Relaxed point defects in YS (Fm-3m)

Each is one defect in a periodic cell, named by the atoms that it adds and removes. Nearby atoms may have rearranged, and its site needn't be the most stable one. Unless it was free, the lattice is the bulk crystal's, which may come from another functional.

One interstitial He atom (HeS8Y8), relaxed in r2SCAN with the lattice free:
17
Lattice="-5.5719 0 5.5721 0 5.5719 5.5721 -5.5718 5.5718 0.0001" pbc="T T T"
S -2.831 2.772 2.793
S -5.544 5.486 2.794
Y -2.748 5.568 2.877
He -6.974 6.915 4.224
S -5.59 2.726 5.606
S -2.784 5.531 5.606
Y -0.055 5.568 5.569
Y -2.748 8.261 5.569
Y -5.499 5.44 5.697
S -8.403 5.485 5.653
S -5.543 8.344 5.653
Y -8.447 8.389 5.697
Y -11.07 8.389 8.321
Y -8.447 11.012 8.321
S -5.59 5.532 8.412
S -8.356 8.297 8.412
Y -5.626 8.262 8.449
